Relaxed surfaces of La2Cu2In (P4/mbm)

Miller indices refer to the conventional cell with roughly a = 7.8 Å, c = 4.0 Å. A slab's termination, or an adsorbate's site, needn't be the most stable one. Unless it was free, the lattice is the bulk crystal's, which may come from another functional.

A (201) slab (16 Cu, 8 In and 16 La atoms), relaxed in r2SCAN with the first 20 atoms held:
40
Lattice="7.8367 0 0 0 11.1322 0 0 0 25.2718" pbc="T T F"
Cu 6.933 4.897 10.603
Cu 4.822 10.463 10.603
La 6.436 1.871 10.848
La 5.319 7.437 10.848
In 3.918 4.261 11.244
In 0 9.827 11.244
La 2.518 1.084 11.641
La 1.401 6.651 11.641
Cu 0.903 3.625 11.886
Cu 3.015 9.191 11.886
Cu 4.822 2.138 13.386
Cu 6.933 7.704 13.386
La 6.436 4.679 13.631
La 5.319 10.245 13.631
In 0 1.502 14.027
In 3.918 7.068 14.027
La 2.518 3.892 14.424
La 1.401 9.458 14.424
Cu 3.015 0.867 14.669
Cu 0.903 6.433 14.669
Cu 6.778 2.123 8.047
Cu 4.977 7.689 8.047
La 5.261 4.72 8.174
La 6.494 10.286 8.174
In 3.944 1.475 8.545
In 7.811 7.041 8.545
Cu 1.006 0.991 8.898
La 1.427 3.933 8.876
Cu 2.913 6.557 8.898
La 2.492 9.499 8.876
La 5.345 1.831 16.396
Cu 4.924 4.773 16.374
La 6.41 7.397 16.396
Cu 6.831 10.339 16.374
In 0.026 4.289 16.726
In 3.892 9.855 16.726
La 1.343 1.044 17.098
La 2.575 6.61 17.098
Cu 2.86 3.64 17.225
Cu 1.059 9.206 17.225

A (201) slab (16 Cu, 8 In and 16 La atoms), relaxed in r2SCAN with the first 20 atoms held:
40
Lattice="7.8367 0 0 0 11.1322 0 0 0 25.2718" pbc="T T F"
Cu 6.778 2.123 6.797
Cu 4.977 7.689 6.797
La 5.261 4.72 6.924
La 6.494 10.286 6.924
In 3.944 1.475 7.295
In 7.811 7.041 7.295
Cu 1.006 0.991 7.648
La 1.427 3.933 7.626
Cu 2.913 6.557 7.648
La 2.492 9.499 7.626
Cu 6.933 4.897 9.353
Cu 4.822 10.463 9.353
La 6.436 1.871 9.598
La 5.319 7.437 9.598
In 3.918 4.261 9.994
In 0 9.827 9.994
La 2.518 1.084 10.391
La 1.401 6.651 10.391
Cu 0.903 3.625 10.636
Cu 3.015 9.191 10.636
Cu 4.845 2.116 12.173
Cu 6.911 7.682 12.173
La 6.357 4.72 12.337
La 5.398 10.286 12.337
In 0.072 1.683 12.761
In 3.846 7.249 12.761
La 2.65 3.923 13.084
La 1.268 9.489 13.084
Cu 3.049 0.859 13.484
Cu 0.869 6.425 13.484
Cu 4.963 4.69 15.148
Cu 6.792 10.256 15.148
La 5.389 1.764 15.158
La 6.366 7.33 15.158
In 0.075 4.204 15.348
In 3.844 9.77 15.348
La 1.333 0.984 15.82
La 2.586 6.55 15.82
Cu 2.868 3.557 15.898
Cu 1.051 9.123 15.898

A (201) slab with H2O added as an adsorbate (16 Cu, 2 H, 8 In, 16 La and 1 O atoms), relaxed in r2SCAN with the first 20 atoms held:
43
Lattice="7.8367 0 0 0 11.1322 0 0 0 25.2718" pbc="T T F"
Cu 6.778 2.123 6.797
Cu 4.977 7.689 6.797
La 5.261 4.72 6.924
La 6.494 10.286 6.924
In 3.944 1.475 7.295
In 7.811 7.041 7.295
Cu 1.006 0.991 7.648
La 1.427 3.933 7.626
Cu 2.913 6.557 7.648
La 2.492 9.499 7.626
Cu 6.933 4.897 9.353
Cu 4.822 10.463 9.353
La 6.436 1.871 9.598
La 5.319 7.437 9.598
In 3.918 4.261 9.994
In 0 9.827 9.994
La 2.518 1.084 10.391
La 1.401 6.651 10.391
Cu 0.903 3.625 10.636
Cu 3.015 9.191 10.636
Cu 4.844 2.115 12.185
Cu 6.91 7.675 12.172
La 6.372 4.715 12.322
La 5.402 10.271 12.326
In 0.06 1.65 12.742
In 3.852 7.223 12.765
La 2.623 3.907 13.077
La 1.279 9.475 13.076
Cu 3.047 0.848 13.477
Cu 0.868 6.426 13.486
Cu 4.963 4.61 15.038
La 5.396 1.733 15.155
La 6.347 7.33 15.195
Cu 6.786 10.234 15.152
In 3.833 9.781 15.335
In 0.066 4.215 15.39
La 1.325 0.968 15.806
Cu 2.879 3.545 15.898
La 2.606 6.542 15.857
Cu 1.036 9.087 15.898
H 5.185 5.58 17.454
O 4.904 6.519 17.495
H 5.14 6.863 18.367

A (201) slab with NH3 added as an adsorbate (16 Cu, 3 H, 8 In, 16 La and 1 N atoms), relaxed in r2SCAN with the first 20 atoms held:
44
Lattice="7.8367 0 0 0 11.1322 0 0 0 25.2718" pbc="T T F"
Cu 6.778 2.123 6.797
Cu 4.977 7.689 6.797
La 5.261 4.72 6.924
La 6.494 10.286 6.924
In 3.944 1.475 7.295
In 7.811 7.041 7.295
Cu 1.006 0.991 7.648
La 1.427 3.933 7.626
Cu 2.913 6.557 7.648
La 2.492 9.499 7.626
Cu 6.933 4.897 9.353
Cu 4.822 10.463 9.353
La 6.436 1.871 9.598
La 5.319 7.437 9.598
In 3.918 4.261 9.994
In 0 9.827 9.994
La 2.518 1.084 10.391
La 1.401 6.651 10.391
Cu 0.903 3.625 10.636
Cu 3.015 9.191 10.636
Cu 4.843 2.105 12.17
Cu 6.91 7.673 12.164
La 6.355 4.708 12.337
La 5.397 10.275 12.336
In 0.068 1.667 12.744
In 3.839 7.232 12.751
La 2.643 3.912 13.084
La 1.272 9.475 13.083
Cu 3.05 0.847 13.472
Cu 0.871 6.413 13.469
La 6.368 7.314 15.133
La 5.392 1.749 15.153
Cu 4.97 4.673 15.168
Cu 6.779 10.236 15.161
In 0.067 4.194 15.365
In 3.845 9.759 15.357
La 1.334 0.972 15.8
Cu 2.876 3.533 15.903
La 2.582 6.539 15.895
Cu 1.039 9.119 15.907
H 1.474 5.409 18.548
N 2.16 6.159 18.551
H 1.753 6.945 19.047
H 2.958 5.834 19.085
